Relaxed structures: P63/mmc PtSn(10-10) on Pm-3m FeCo(110)

1 cell of PtSn(10-10) on 2 of FeCo(110), with [1-210] along [1-10]; the film is strained by +3.5% and −3.1% in the plane and +0.6% along its normal. The learned potential PET-MAD placed the film on the substrate, for up to three pairs of terminations. DFT then relaxed up to 6 Å on each side of the interface, with the rest of the substrate held and the rest of the film rigid, and the same atoms of each slab alone.

The interface (12 Co, 12 Fe, 8 Pt and 8 Sn atoms), relaxed in r2SCAN+rVV10:
40
Lattice="0 3.9993 0 -5.6559 0 0 0 0 38.4" pbc="T T F"
Co -4.242 0 6.904
Co -1.414 0 6.904
Fe -2.828 2 6.904
Fe 0 2 6.904
Fe -2.828 0 8.904
Fe 0 0 8.904
Co -4.242 2 8.904
Co -1.414 2 8.904
Co -4.242 0 10.904
Co -1.414 0 10.904
Fe -2.828 2 10.904
Fe 0 2 10.904
Fe -2.83 0.001 12.906
Fe 0 0.001 12.898
Co -4.241 2.001 12.887
Co -1.415 2.001 12.889
Co -4.251 0 14.923
Co -1.409 0.001 14.88
Fe -5.629 2 14.882
Fe -2.853 2 14.889
Co -1.4 2 16.692
Fe -2.778 0.003 16.92
Co -4.274 2 16.881
Fe -0.069 0.002 17.011
Sn -2.534 2.001 18.926
Pt -4.257 0.001 19.114
Pt -1.189 0.001 19.93
Sn -5.27 2.001 20.847
Sn -2.587 0.002 22.123
Pt -3.998 2.002 23.248
Pt -1.149 2.002 23.322
Sn -5.406 0.003 24.503
Sn -2.577 2.001 25.632
Pt -3.992 0.001 26.847
Pt -1.165 0 26.847
Sn -5.405 2.001 28.074
Sn -2.577 3.995 29.192
Pt -3.971 1.995 30.369
Pt -1.183 1.993 30.37
Sn -5.403 3.996 31.488

The strained slab of P63/mmc PtSn(10-10) alone (8 Pt and 8 Sn atoms), relaxed in r2SCAN+rVV10:
16
Lattice="0 3.9993 0 -5.6559 0 0 0 0 25.92" pbc="T T F"
Sn -2.527 2.235 6.54
Pt -3.934 0.236 7.69
Pt -1.12 0.236 7.69
Sn -5.354 2.236 8.77
Sn -2.527 0.237 9.974
Pt -3.949 2.237 11.159
Pt -1.103 2.237 11.159
Sn -5.353 0.238 12.388
Sn -2.525 2.237 13.517
Pt -3.94 0.236 14.732
Pt -1.112 0.235 14.731
Sn -5.353 2.236 15.958
Sn -2.524 0.231 17.077
Pt -3.919 2.23 18.254
Pt -1.131 2.228 18.255
Sn -5.35 0.232 19.373
